Relaxed structures from a DFT study of interstitial H in amorphous In-Zn oxide (In:Zn = 1:2)

They can include metastable forms and reference structures, such as a clean host or a free molecule. Learned potentials proposed many of the starting structures, and made any amorphous part.

A periodic cell (HIn24O84Zn48, charge -1), relaxed in HSE06:
157
Lattice="12.5277 0 0 0 12.5277 0 0 0 12.5277" pbc="T T T"
In 5.288 1.073 0.211
Zn 10.545 7.484 0.213
H 10.381 5.638 0.287
O 2.275 6.895 0.427
O 10.661 11.64 0.44
O 5.667 3.176 0.479
Zn 4.391 7.701 0.515
O 6.267 8.522 0.493
O 7.401 0.859 0.662
O 1.288 12.461 0.694
O 11.494 8.962 1
O 8.724 7.403 1.061
In 2.872 2.854 1.221
Zn 12.052 0.203 1.326
In 7.58 3.023 1.398
O 7.96 10.692 1.436
Zn 5.317 4.956 1.526
O 11.109 1.897 1.603
In 0.928 9.538 1.703
O 2.966 10.425 1.838
O 0.139 5.236 1.948
O 3.991 1.128 1.976
Zn 10.399 10.421 1.955
Zn 12.369 3.314 2.076
O 7.137 4.928 2.083
Zn 7.867 8.848 2.116
Zn 2.442 12.358 2.229
O 3.596 4.518 2.318
In 2.188 6.237 2.404
In 7.891 0.002 2.491
O 1.384 2.228 2.48
O 4.145 7.41 2.476
Zn 8.414 6.188 2.622
O 12.28 11.045 2.63
O 8.404 2.157 3.118
O 1.67 8.271 3.157
Zn 3.535 9.141 3.201
O 9.48 9.425 3.31
O 6.1 12.253 3.351
O 9.672 12.29 3.483
O 7.148 7.729 3.588
O 9.962 6.005 3.731
Zn 5.456 6.959 3.735
In 4.71 1.213 3.939
In 10.376 1.719 3.886
O 5.765 2.962 3.883
O 11.878 3.236 4.094
In 12.053 5.441 4.078
Zn 10.405 7.974 4.057
Zn 4.216 4.139 4.167
O 1.964 12.481 4.169
O 1.668 5.458 4.292
In 1.174 1.953 4.535
In 12.494 11.35 4.613
Zn 9.299 10.831 4.683
Zn 5.843 11.011 4.763
In 7.554 2.93 4.927
O 11.994 7.42 4.918
O 4.365 9.717 4.866
O 3.254 2.571 4.962
Zn 1.118 8.348 5.047
O 4.651 5.853 5.131
O 11.821 0.682 5.22
Zn 7.592 8.645 5.236
O 7.578 4.96 5.311
O 1.227 10.163 5.644
O 7.568 10.631 5.642
O 4.67 12.452 5.599
O 9.56 2.601 5.724
O 9.298 7.932 5.743
In 2.917 11.351 5.764
In 9.353 5.845 5.874
Zn 2.693 5.863 5.866
O 10.812 10.583 5.87
O 11.266 5.153 6.157
Zn 11.445 3.235 6.368
O 0.878 2.65 6.515
O 6.965 1.826 6.614
In 6.269 5.964 6.555
O 1.645 7.303 6.66
O 6.391 8.062 6.659
Zn 4.704 8.924 6.774
Zn 10.992 12.273 6.871
In 2.921 2.729 7.033
Zn 12.337 6.615 7.012
Zn 10.241 9.041 6.965
Zn 5.5 0.593 7.178
O 2.229 0.35 7.344
O 2.971 4.778 7.451
O 3.392 10.122 7.479
Zn 9.016 1.966 7.576
O 8.262 6.258 7.701
In 7.861 11.251 7.702
O 9.359 0.075 7.801
O 4.565 2.069 8.106
Zn 6.315 3.021 8.053
Zn 2.419 8.247 8.117
O 11.196 2.378 8.194
O 5.936 4.89 8.226
O 11.471 8.133 8.164
In 0.57 1.398 8.297
O 4.253 7.559 8.316
O 8.802 9.528 8.29
O 12.321 11.847 8.316
Zn 7.592 7.968 8.358
O 6.011 11.694 8.379
O 12.331 5.444 8.716
In 2.176 11.265 8.713
Zn 1.61 4.948 8.931
Zn 4.192 5.596 8.859
Zn 12.116 9.857 8.881
O 8.039 2.967 8.993
Zn 8.021 4.988 9.159
O 1.919 2.897 9.254
Zn 11.228 3.858 9.421
O 1.421 9.369 9.359
In 11.033 6.835 9.78
O 9.873 5.134 9.872
O 2.441 6.351 10.047
Zn 4.85 8.272 9.996
Zn 11.14 12.523 10.011
In 3.915 2.28 10.081
O 6.727 8.24 10.069
Zn 5.275 12.107 10.101
O 3.232 12.253 10.138
Zn 9.201 9.707 10.244
O 11.004 10.541 10.309
O 0.383 0.954 10.45
O 4.305 4.272 10.368
O 5.925 1.397 10.664
Zn 7.962 1.994 10.686
O 9.75 1.015 10.914
O 9.547 7.918 10.95
O 7.958 11.004 10.971
Zn 0.917 2.799 11.05
O 7.502 5.4 11.081
In 1.657 7.98 11.206
O 11.724 3.633 11.405
O 3.741 8.797 11.434
Zn 1.934 0.272 11.512
Zn 5.873 4.484 11.46
O 12.28 6.958 11.459
Zn 9.376 4.888 11.747
Zn 3.119 5.396 11.695
In 7.55 7.338 11.793
O 3.299 1.73 11.978
Zn 11.796 10.258 12.018
O 4.968 11.543 12.083
Zn 9.007 12.18 12.11
Zn 10.54 2.272 12.249
O 8.746 3.133 12.229
O 1.236 9.839 12.158
O 1.776 4.037 12.323
O 4.924 5.946 12.426
Zn 3.276 10.441 12.406
In 6.635 10.411 12.402
Zn 0.105 5.263 12.46

A periodic cell (In24O84Zn48), relaxed in r2SCAN:
156
Lattice="12.5277 0 0 0 12.5277 0 0 0 12.5277" pbc="T T T"
Zn 10.312 2.483 0.135
Zn 10.61 7.722 0.063
In 5.279 1.069 0.216
O 10.892 11.881 0.18
O 1.99 6.654 0.335
O 5.574 3.271 0.464
Zn 4.615 7.774 0.502
O 6.552 8.502 0.499
O 1.357 12.335 0.726
O 7.328 1.138 0.796
O 8.934 7.087 0.849
O 9.037 3.931 0.875
O 11.491 9.151 0.927
O 8.262 10.951 1.142
In 2.81 2.791 1.204
Zn 12.182 0.285 1.41
Zn 5.116 5.097 1.354
In 0.953 9.607 1.731
O 11.084 1.836 1.794
In 7.223 3.14 1.802
Zn 10.353 10.583 1.839
O 3.054 10.354 1.869
O 3.982 1.109 1.979
O 0.04 5.218 1.956
Zn 12.318 3.325 2.127
Zn 8.798 5.606 2.148
Zn 7.937 8.52 2.052
O 3.524 4.47 2.275
O 6.824 5.268 2.308
O 4.21 7.275 2.343
Zn 2.529 12.271 2.26
O 1.295 2.15 2.443
In 2.183 6.219 2.386
In 7.876 0.056 2.51
O 12.233 11.088 2.612
O 1.716 8.236 3.108
O 9.424 9.355 3.084
Zn 3.657 8.977 3.188
O 6.055 12.126 3.238
O 8.397 2.119 3.269
O 9.696 12.204 3.411
Zn 5.745 6.606 3.479
O 6.779 8.185 3.538
O 5.85 2.91 3.696
O 9.916 5.911 3.658
In 4.742 1.149 3.931
Zn 10.327 7.922 3.914
In 10.377 1.672 3.963
Zn 4.245 4.091 4.087
In 12.035 5.436 4.084
O 11.882 3.228 4.163
O 1.938 12.441 4.151
O 1.651 5.441 4.276
In 1.152 1.91 4.529
Zn 9.242 10.706 4.559
In 12.434 11.301 4.624
Zn 5.813 10.879 4.661
O 11.931 7.454 4.794
O 3.296 2.536 4.907
O 4.285 9.671 4.878
O 4.662 5.788 5.034
Zn 1.104 8.286 4.989
In 7.549 2.874 5.055
Zn 7.483 8.65 5.212
O 11.79 0.638 5.273
O 7.506 4.925 5.341
O 9.219 7.922 5.613
O 1.192 10.091 5.609
O 7.548 10.655 5.584
O 4.677 12.361 5.552
In 2.895 11.28 5.713
O 9.572 2.625 5.824
Zn 2.709 5.805 5.827
In 9.296 5.833 5.822
O 10.727 10.533 5.808
O 11.237 5.202 6.163
Zn 11.467 3.286 6.394
O 0.838 2.624 6.516
In 6.176 5.975 6.546
O 6.831 1.726 6.6
O 1.61 7.241 6.622
O 6.371 8.064 6.704
Zn 4.667 8.894 6.754
Zn 10.189 8.978 6.882
Zn 10.967 12.149 6.921
In 2.897 2.634 6.993
Zn 12.324 6.601 7.021
Zn 5.359 0.508 7.191
O 2.303 0.409 7.307
O 2.932 4.708 7.425
O 3.342 10.06 7.475
In 7.82 11.288 7.619
Zn 9.192 1.985 7.68
O 8.304 6.276 7.723
O 9.364 0.069 7.84
Zn 6.283 2.968 8.015
O 4.544 2.043 8.125
O 11.443 8.137 8.11
Zn 2.366 8.193 8.093
O 12.525 11.712 8.112
O 5.945 4.853 8.231
O 8.79 9.552 8.221
In 0.495 1.323 8.29
O 11.172 2.421 8.261
O 4.211 7.469 8.286
Zn 7.592 7.995 8.342
O 5.954 11.634 8.373
O 12.25 5.405 8.745
In 2.123 11.244 8.655
Zn 4.143 5.516 8.82
Zn 12.089 9.877 8.821
Zn 1.541 4.87 8.89
O 8.014 2.902 8.987
Zn 7.973 4.94 9.085
O 1.78 2.85 9.284
O 1.383 9.295 9.372
Zn 11.19 3.842 9.551
In 10.959 6.841 9.716
O 9.798 5.125 9.986
O 2.338 6.323 9.993
Zn 4.792 8.157 9.972
O 6.682 8.266 10.047
In 3.766 2.189 10.051
Zn 9.245 9.872 10.131
Zn 5.213 12.008 10.088
O 3.187 12.253 10.102
O 4.193 4.2 10.321
O 11.044 10.67 10.26
Zn 7.766 1.637 10.45
O 0.319 0.905 10.507
O 5.869 1.315 10.646
Zn 11.082 0.121 10.697
O 9.516 8.042 10.835
O 7.998 11.199 10.831
O 7.423 5.273 11.026
Zn 0.733 2.763 11.093
O 9.513 1.315 11.234
In 1.632 7.954 11.181
Zn 5.767 4.428 11.373
Zn 1.935 0.194 11.535
O 12.109 6.953 11.487
O 3.794 8.721 11.494
O 11.554 3.644 11.563
Zn 3.041 5.349 11.616
In 7.626 7.267 11.627
Zn 9.2 4.685 11.71
Zn 11.952 10.344 11.931
O 3.3 1.647 11.991
O 5.024 11.474 12.069
O 4.865 6.034 12.215
O 1.322 9.807 12.16
O 1.723 3.938 12.276
In 6.77 10.387 12.272
Zn 8.957 12.24 12.272
Zn 3.336 10.399 12.438
Zn 0.272 5.372 12.521

A periodic cell (HIn24O84Zn48, charge +1), relaxed in r2SCAN:
157
Lattice="12.5277 0 0 0 12.5277 0 0 0 12.5277" pbc="T T T"
Zn 10.663 7.68 0.01
Zn 10.355 2.496 0.086
In 5.327 0.955 0.21
O 10.745 11.867 0.161
O 2.017 6.687 0.329
O 5.453 3.153 0.517
O 9.189 6.557 0.466
Zn 4.604 7.913 0.511
O 6.666 8.46 0.571
O 7.399 1.067 0.745
O 1.259 12.457 0.702
O 9.044 3.762 0.832
O 11.391 9.148 0.922
In 3.145 2.949 1.141
O 8.139 10.818 1.172
Zn 12.059 0.25 1.344
Zn 5.286 5.591 1.703
In 0.882 9.657 1.694
O 11.152 1.874 1.79
In 7.198 3.137 1.773
O 2.935 10.517 1.764
Zn 10.282 10.578 1.845
O 0.077 5.242 1.927
O 4.045 1.103 1.978
Zn 12.448 3.316 2.035
Zn 8.992 5.455 2.074
Zn 7.79 8.954 2.098
Zn 2.429 12.476 2.219
O 3.674 4.659 2.325
O 7.049 5.218 2.251
O 4.199 7.428 2.349
O 1.564 2.387 2.381
In 2.152 6.232 2.379
In 7.873 0.035 2.505
O 12.162 11.106 2.57
O 1.665 8.258 3.054
Zn 3.438 9.244 3.097
O 9.352 9.331 3.148
O 8.403 2.076 3.251
O 6.083 12.119 3.3
H 7.271 6.861 3.406
O 9.71 12.171 3.361
O 6.965 7.774 3.612
O 5.88 2.944 3.666
O 9.943 5.88 3.656
In 4.795 1.179 3.944
In 10.4 1.692 3.934
Zn 10.311 7.888 3.924
O 11.952 3.217 4.133
Zn 4.367 4.188 4.112
In 12.043 5.424 4.057
Zn 5.061 7.424 4.094
O 1.834 0.124 4.151
O 1.653 5.398 4.278
In 1.329 2.186 4.439
Zn 9.254 10.758 4.602
In 12.373 11.426 4.564
O 4.585 9.283 4.697
Zn 5.761 10.861 4.697
O 11.938 7.439 4.78
O 3.429 2.623 4.993
In 7.568 2.857 5.026
Zn 1.078 8.315 4.991
O 4.601 5.883 5.186
O 1.28 10.172 5.266
O 11.627 0.641 5.368
O 7.514 4.903 5.372
Zn 7.561 8.643 5.35
O 4.589 12.285 5.496
O 9.246 7.83 5.641
O 7.532 10.613 5.581
O 9.579 2.685 5.809
O 10.747 10.484 5.796
In 2.683 11.559 5.819
In 9.323 5.743 5.856
Zn 2.645 5.787 5.863
O 11.272 5.156 6.153
O 6.698 1.637 6.442
Zn 11.541 3.233 6.372
O 0.916 2.569 6.502
In 6.244 5.975 6.602
O 1.59 7.263 6.623
O 6.347 8.083 6.747
Zn 4.622 8.91 6.857
Zn 10.19 8.953 6.881
Zn 12.315 6.575 7.013
Zn 10.956 12.09 6.952
In 2.933 2.697 7.08
Zn 5.253 0.451 7.173
O 3.342 10.172 7.307
O 2.399 0.395 7.506
O 2.927 4.762 7.494
In 7.782 11.313 7.639
Zn 9.313 1.983 7.658
O 9.351 0.06 7.844
O 8.255 6.285 7.777
Zn 6.333 2.89 7.891
O 0.087 11.625 8.017
O 11.427 8.101 8.102
O 4.572 2.029 8.171
O 5.95 4.754 8.193
O 8.763 9.561 8.187
In 0.542 1.267 8.295
O 11.245 2.404 8.252
Zn 2.303 7.787 8.317
O 4.267 7.489 8.356
Zn 7.583 8.018 8.431
O 5.9 11.616 8.376
O 12.266 5.383 8.742
In 2.162 11.073 8.734
Zn 4.234 5.512 8.824
Zn 12.108 9.831 8.788
O 8.036 2.854 8.877
Zn 1.546 4.848 8.97
Zn 7.974 4.87 9.109
O 1.882 2.848 9.298
O 1.375 9.169 9.35
Zn 11.223 3.807 9.585
In 10.935 6.798 9.701
O 9.807 5.065 9.998
O 2.328 6.406 9.957
Zn 4.786 8.212 10.031
In 3.926 2.372 10.116
Zn 9.304 9.904 10.077
Zn 5.156 12.006 10.101
O 6.685 8.447 10.19
O 11.081 10.715 10.19
Zn 7.79 1.643 10.375
O 4.277 4.361 10.411
O 3.143 11.736 10.402
O 0.312 0.919 10.459
O 5.892 1.3 10.626
Zn 11.046 0.148 10.662
O 9.508 8.075 10.774
O 8.078 11.259 10.774
O 7.387 5.25 10.992
Zn 0.856 2.768 11.109
O 9.544 1.361 11.164
In 1.57 7.986 11.229
O 12.147 6.932 11.438
Zn 1.884 0.263 11.511
O 3.765 8.769 11.524
O 11.69 3.649 11.579
Zn 5.789 4.474 11.64
In 7.653 7.213 11.636
Zn 3.127 5.482 11.662
Zn 9.221 4.83 11.802
O 3.344 1.583 11.92
Zn 11.836 10.342 11.914
In 6.829 10.244 12.035
O 1.208 9.844 12.137
O 5.148 11.423 12.076
O 1.876 3.978 12.252
Zn 3.252 10.551 12.252
Zn 8.849 12.337 12.274
O 4.953 6.125 12.37
Zn 0.305 5.326 12.474

A periodic cell (HIn24O84Zn48, charge +1), relaxed in HSE06:
157
Lattice="12.5277 0 0 0 12.5277 0 0 0 12.5277" pbc="T T T"
Zn 10.671 7.682 0.005
Zn 10.359 2.512 0.092
In 5.329 0.99 0.203
O 10.739 11.865 0.18
O 1.998 6.684 0.336
O 5.485 3.169 0.518
O 9.177 6.581 0.465
Zn 4.622 7.891 0.51
O 6.681 8.465 0.543
O 1.264 12.466 0.695
O 7.391 1.051 0.759
O 9.032 3.769 0.818
O 11.391 9.148 0.931
In 3.127 2.941 1.153
O 8.117 10.816 1.238
Zn 12.064 0.246 1.347
Zn 5.279 5.542 1.693
In 0.879 9.659 1.688
O 11.159 1.876 1.795
In 7.208 3.14 1.779
O 2.927 10.513 1.757
O 0.081 5.234 1.942
Zn 10.287 10.578 1.863
O 4.051 1.116 1.971
Zn 12.464 3.308 2.063
Zn 8.986 5.461 2.067
Zn 7.8 8.933 2.108
Zn 2.438 12.47 2.21
O 3.659 4.643 2.327
O 7.046 5.21 2.271
O 1.572 2.373 2.406
In 2.155 6.239 2.376
O 4.184 7.429 2.35
In 7.862 0.046 2.525
O 12.174 11.1 2.579
O 1.645 8.266 3.043
Zn 3.425 9.235 3.088
O 8.408 2.083 3.245
O 9.368 9.318 3.155
O 6.08 12.141 3.316
H 7.238 6.838 3.371
O 9.692 12.181 3.369
O 9.963 5.878 3.644
O 6.965 7.754 3.592
O 5.882 2.93 3.674
In 4.785 1.184 3.938
In 10.406 1.683 3.929
Zn 10.321 7.873 3.935
O 11.964 3.207 4.144
Zn 4.359 4.172 4.113
In 12.054 5.42 4.063
Zn 5.057 7.426 4.087
O 1.851 0.107 4.155
O 1.654 5.445 4.272
In 1.319 2.145 4.453
Zn 9.266 10.749 4.597
In 12.39 11.406 4.565
O 4.58 9.283 4.688
Zn 5.748 10.873 4.699
O 11.941 7.424 4.817
O 3.415 2.614 4.997
In 7.578 2.842 5.019
Zn 1.078 8.316 4.992
O 4.613 5.873 5.178
O 11.65 0.624 5.333
Zn 7.554 8.624 5.34
O 1.292 10.177 5.286
O 7.546 4.875 5.369
O 4.581 12.304 5.494
O 9.243 7.825 5.642
O 7.529 10.595 5.566
O 9.585 2.642 5.789
In 9.332 5.746 5.838
O 10.758 10.48 5.793
In 2.688 11.568 5.834
Zn 2.652 5.799 5.865
O 11.263 5.143 6.142
O 6.698 1.664 6.443
Zn 11.54 3.222 6.366
O 0.921 2.546 6.507
In 6.266 5.946 6.568
O 1.594 7.265 6.632
O 6.326 8.043 6.713
Zn 4.592 8.878 6.845
Zn 10.184 8.951 6.884
Zn 10.972 12.091 6.938
Zn 12.298 6.593 6.99
In 2.927 2.695 7.076
Zn 5.264 0.467 7.167
O 3.371 10.206 7.316
O 2.389 0.391 7.516
O 2.917 4.751 7.487
Zn 9.31 1.969 7.649
In 7.785 11.3 7.604
O 8.259 6.267 7.742
O 9.342 0.044 7.801
Zn 6.325 2.897 7.901
O 0.087 11.641 8.04
O 11.422 8.113 8.114
O 4.554 2.037 8.174
O 5.947 4.765 8.167
O 8.745 9.56 8.179
In 0.549 1.272 8.31
O 11.25 2.398 8.251
Zn 2.281 7.78 8.337
O 4.241 7.5 8.361
Zn 7.572 7.998 8.39
O 5.942 11.659 8.379
O 12.259 5.393 8.729
In 2.171 11.073 8.733
Zn 4.236 5.514 8.796
Zn 12.114 9.841 8.813
O 8.041 2.861 8.869
Zn 1.539 4.856 8.956
Zn 7.983 4.883 9.103
O 1.877 2.853 9.304
O 1.382 9.184 9.362
Zn 11.213 3.821 9.574
In 10.955 6.801 9.702
O 9.811 5.088 10
O 2.307 6.408 9.969
Zn 4.796 8.217 10.031
In 3.917 2.394 10.113
O 6.69 8.387 10.137
Zn 9.282 9.904 10.072
Zn 5.168 12.026 10.104
O 11.065 10.717 10.202
Zn 7.795 1.664 10.372
O 4.28 4.37 10.393
O 3.144 11.732 10.4
O 0.315 0.926 10.464
O 5.892 1.323 10.63
Zn 11.05 0.149 10.667
O 9.531 8.078 10.768
O 8.068 11.226 10.84
O 7.386 5.285 10.984
Zn 0.851 2.779 11.113
O 9.543 1.358 11.173
In 1.574 7.983 11.241
O 12.15 6.937 11.436
Zn 1.894 0.273 11.504
O 3.771 8.761 11.532
O 11.69 3.656 11.573
Zn 5.789 4.494 11.622
In 7.684 7.25 11.598
Zn 3.115 5.475 11.659
Zn 9.202 4.861 11.802
O 3.352 1.605 11.912
Zn 11.823 10.341 11.924
O 1.197 9.828 12.142
In 6.817 10.301 12.138
O 5.144 11.455 12.086
Zn 3.253 10.541 12.247
O 1.881 3.97 12.267
Zn 8.856 12.348 12.288
O 4.921 6.099 12.387
Zn 0.309 5.331 12.489

A periodic cell (HIn24O84Zn48, charge +1), relaxed in r2SCAN:
157
Lattice="12.5277 0 0 0 12.5277 0 0 0 12.5277" pbc="T T T"
Zn 10.664 7.651 0.001
Zn 10.415 2.462 0.05
In 5.302 1.021 0.2
O 1.956 6.687 0.298
O 10.768 11.768 0.29
O 5.717 3.2 0.464
Zn 4.609 7.727 0.468
O 6.569 8.444 0.504
O 9.094 6.642 0.601
O 7.427 1.006 0.712
O 1.348 12.411 0.715
O 9.243 3.846 0.93
O 11.513 9.061 0.93
In 2.769 2.761 1.183
O 7.96 10.809 1.185
Zn 12.144 0.235 1.397
Zn 5.17 4.968 1.38
In 7.491 3.028 1.548
In 0.973 9.538 1.718
O 11.084 1.801 1.787
O 0.075 5.215 1.934
O 3.053 10.371 1.858
Zn 10.421 10.514 1.869
O 4.011 1.153 1.983
Zn 12.307 3.314 2.104
Zn 7.673 9.032 2.138
O 3.504 4.465 2.22
Zn 8.715 5.658 2.249
Zn 2.522 12.281 2.247
In 2.154 6.249 2.332
O 4.196 7.317 2.318
O 1.298 2.174 2.48
O 6.802 5.026 2.477
In 7.836 12.518 2.516
O 12.274 11.039 2.604
O 1.776 8.237 3.13
O 9.39 9.404 3.083
Zn 3.675 9.02 3.204
O 8.253 2.126 3.301
O 6.016 12.29 3.313
Zn 5.657 6.647 3.449
O 9.659 12.229 3.406
H 6.019 3.843 3.475
O 6.829 8.114 3.567
O 9.833 5.893 3.744
In 10.34 1.694 3.923
Zn 10.237 7.895 3.852
In 4.662 1.278 3.96
In 12.006 5.431 4.044
O 5.69 3.171 4.126
O 11.844 3.255 4.132
O 1.951 12.441 4.14
Zn 3.593 4.259 4.16
O 1.753 5.357 4.266
O 11.95 7.47 4.511
In 1.069 1.886 4.553
Zn 9.268 10.734 4.586
In 12.474 11.301 4.61
Zn 5.82 11.027 4.731
O 3.169 2.53 4.93
O 4.354 9.731 4.888
O 4.539 5.893 4.983
Zn 1.027 8.341 4.966
O 11.79 0.642 5.212
In 7.623 2.951 5.152
Zn 7.484 8.66 5.246
O 7.543 4.974 5.645
O 9.248 7.986 5.623
O 1.224 10.113 5.638
O 7.551 10.668 5.59
O 4.666 12.481 5.586
In 2.922 11.323 5.714
O 9.622 2.622 5.819
O 10.764 10.556 5.795
Zn 2.632 5.916 5.911
In 9.329 5.936 5.977
O 11.292 5.27 6.141
Zn 11.453 3.349 6.434
O 0.791 2.652 6.534
In 5.94 5.98 6.504
O 1.542 7.325 6.613
O 6.926 1.783 6.687
O 6.444 8.01 6.767
Zn 4.758 8.958 6.759
Zn 10.222 9.024 6.903
Zn 10.986 12.178 6.893
In 2.853 2.655 7.035
Zn 12.362 6.568 7.135
Zn 5.424 0.596 7.209
O 2.282 0.451 7.289
O 2.959 4.749 7.431
O 3.392 10.11 7.474
In 7.844 11.321 7.633
Zn 9.184 1.997 7.7
O 9.402 0.085 7.849
Zn 2.39 8.311 8.015
O 4.576 2.133 8.099
Zn 6.306 3.087 8.055
O 8.839 6.451 8.075
O 11.486 8.173 8.103
O 12.522 11.732 8.105
O 4.207 7.501 8.218
O 8.814 9.594 8.226
In 0.466 1.344 8.296
O 11.153 2.447 8.291
O 6.049 5.01 8.289
O 5.96 11.65 8.34
Zn 7.658 7.998 8.403
In 2.124 11.294 8.631
O 12.246 5.382 8.757
Zn 12.118 9.89 8.83
Zn 1.544 4.877 8.932
Zn 4.146 5.545 8.871
O 8.034 2.951 9.008
Zn 8.096 4.968 9.165
O 1.816 2.849 9.26
O 1.425 9.34 9.357
Zn 11.219 3.82 9.635
In 10.772 6.825 9.593
Zn 4.773 8.193 9.908
In 3.802 2.175 10.041
O 2.415 6.306 9.991
Zn 5.205 12.028 10.046
O 6.666 8.395 10.098
Zn 9.287 9.91 10.127
O 3.197 12.331 10.053
O 9.861 5.05 10.166
O 4.241 4.181 10.315
O 11.082 10.695 10.274
Zn 7.813 1.643 10.431
O 0.326 0.891 10.499
Zn 11.062 0.121 10.614
O 5.908 1.304 10.636
O 9.49 8.096 10.848
O 8.028 11.23 10.82
Zn 0.82 2.733 11.086
O 7.444 5.277 11.062
In 1.588 7.945 11.122
O 9.564 1.279 11.208
O 12.109 6.94 11.343
Zn 5.806 4.414 11.353
Zn 1.956 0.18 11.52
O 3.809 8.698 11.473
O 11.693 3.622 11.604
Zn 3.069 5.349 11.638
In 7.634 7.266 11.624
Zn 9.285 4.949 11.94
O 3.342 1.637 11.989
In 6.703 10.26 12.045
Zn 11.924 10.318 11.96
O 5.002 11.448 12.011
O 1.318 9.807 12.151
O 1.782 3.948 12.253
O 4.875 5.951 12.29
Zn 8.902 12.219 12.309
Zn 3.328 10.362 12.429
Zn 0.253 5.357 12.454

A periodic cell (HIn24O84Zn48, charge +1), relaxed in HSE06:
157
Lattice="12.5277 0 0 0 12.5277 0 0 0 12.5277" pbc="T T T"
Zn 10.424 2.477 0.044
Zn 10.666 7.653 0
In 5.302 1.043 0.198
O 1.946 6.679 0.304
O 10.759 11.76 0.315
O 5.748 3.197 0.449
Zn 4.633 7.713 0.47
O 6.587 8.457 0.483
O 9.082 6.654 0.59
O 7.418 0.997 0.733
O 1.352 12.436 0.712
O 9.224 3.843 0.893
O 11.514 9.059 0.937
In 2.761 2.751 1.185
O 7.945 10.817 1.26
Zn 12.14 0.229 1.396
Zn 5.167 4.93 1.383
In 7.501 3.022 1.546
In 0.967 9.541 1.715
O 11.094 1.809 1.787
O 3.035 10.375 1.859
Zn 10.43 10.507 1.885
O 4.019 1.165 1.982
O 0.08 5.214 1.951
Zn 12.324 3.309 2.126
O 3.495 4.453 2.215
Zn 8.712 5.656 2.239
Zn 7.692 9.017 2.158
Zn 2.518 12.288 2.247
In 2.157 6.249 2.328
O 4.187 7.321 2.321
In 7.832 0.012 2.542
O 1.317 2.18 2.503
O 6.801 5.007 2.473
O 12.285 11.035 2.614
O 1.753 8.231 3.11
O 9.411 9.397 3.1
Zn 3.652 9.023 3.2
O 8.271 2.14 3.292
O 6.024 12.325 3.341
Zn 5.646 6.643 3.441
O 9.644 12.247 3.429
H 6.019 3.825 3.472
O 6.839 8.088 3.563
O 9.847 5.894 3.726
In 10.353 1.692 3.92
Zn 10.253 7.885 3.872
In 4.652 1.287 3.963
In 12.011 5.426 4.047
O 5.709 3.148 4.119
O 11.853 3.249 4.143
O 1.958 12.448 4.149
Zn 3.569 4.26 4.152
O 1.764 5.376 4.261
In 1.078 1.875 4.562
O 11.951 7.444 4.569
Zn 9.277 10.734 4.591
In 12.476 11.306 4.61
Zn 5.807 11.042 4.735
O 3.173 2.533 4.942
O 4.348 9.734 4.883
O 4.548 5.874 4.988
Zn 1.033 8.333 4.963
In 7.633 2.933 5.14
O 11.8 0.638 5.2
Zn 7.479 8.65 5.244
O 7.574 4.95 5.618
O 9.242 7.974 5.626
O 1.233 10.118 5.598
O 7.545 10.658 5.582
O 4.645 12.489 5.583
In 2.919 11.322 5.715
O 9.623 2.593 5.805
O 10.774 10.553 5.799
Zn 2.641 5.926 5.917
In 9.339 5.929 5.961
O 11.283 5.25 6.133
Zn 11.46 3.329 6.421
O 0.803 2.631 6.535
In 5.982 5.951 6.464
O 1.543 7.325 6.619
O 6.91 1.793 6.668
O 6.42 7.979 6.738
Zn 4.725 8.926 6.746
Zn 10.207 9.019 6.907
Zn 10.991 12.169 6.898
In 2.854 2.653 7.039
Zn 12.34 6.582 7.111
Zn 5.415 0.601 7.204
O 2.283 0.45 7.308
O 2.943 4.739 7.428
O 3.377 10.118 7.464
In 7.838 11.312 7.609
Zn 9.191 1.987 7.69
O 9.386 0.072 7.829
Zn 6.303 3.081 8.043
O 8.823 6.427 8.031
Zn 2.373 8.309 8.034
O 4.563 2.131 8.11
O 11.472 8.178 8.115
O 12.526 11.743 8.119
O 6.034 5 8.244
O 4.188 7.519 8.232
O 8.791 9.597 8.221
In 0.483 1.347 8.302
O 11.167 2.435 8.287
O 5.987 11.68 8.349
Zn 7.65 7.975 8.367
In 2.13 11.294 8.633
O 12.245 5.397 8.745
Zn 4.151 5.55 8.841
Zn 1.544 4.893 8.925
Zn 12.122 9.894 8.854
O 8.036 2.949 8.994
Zn 8.1 4.972 9.152
O 1.822 2.851 9.266
O 1.425 9.351 9.373
Zn 11.214 3.835 9.616
In 10.802 6.826 9.606
Zn 4.782 8.203 9.92
In 3.808 2.205 10.046
O 2.404 6.316 10.001
O 6.672 8.336 10.053
Zn 9.264 9.908 10.122
Zn 5.202 12.046 10.053
O 3.192 12.301 10.066
O 9.863 5.07 10.155
O 4.252 4.199 10.301
O 11.066 10.701 10.282
Zn 7.815 1.654 10.422
O 0.321 0.902 10.493
Zn 11.057 0.128 10.58
O 5.908 1.314 10.646
O 9.509 8.094 10.837
O 8.021 11.196 10.888
O 7.438 5.316 11.037
Zn 0.819 2.747 11.079
In 1.594 7.943 11.14
O 9.562 1.273 11.208
O 12.117 6.945 11.349
Zn 5.809 4.442 11.353
Zn 1.948 0.207 11.51
O 3.811 8.695 11.489
O 11.696 3.63 11.588
Zn 3.066 5.349 11.633
In 7.652 7.3 11.594
Zn 9.255 4.974 11.924
O 3.352 1.654 11.981
Zn 11.908 10.32 11.969
O 4.998 11.469 12.035
O 1.307 9.797 12.16
In 6.694 10.32 12.154
O 1.788 3.938 12.265
O 4.861 5.933 12.313
Zn 8.914 12.231 12.323
Zn 3.323 10.356 12.434
Zn 0.265 5.356 12.465
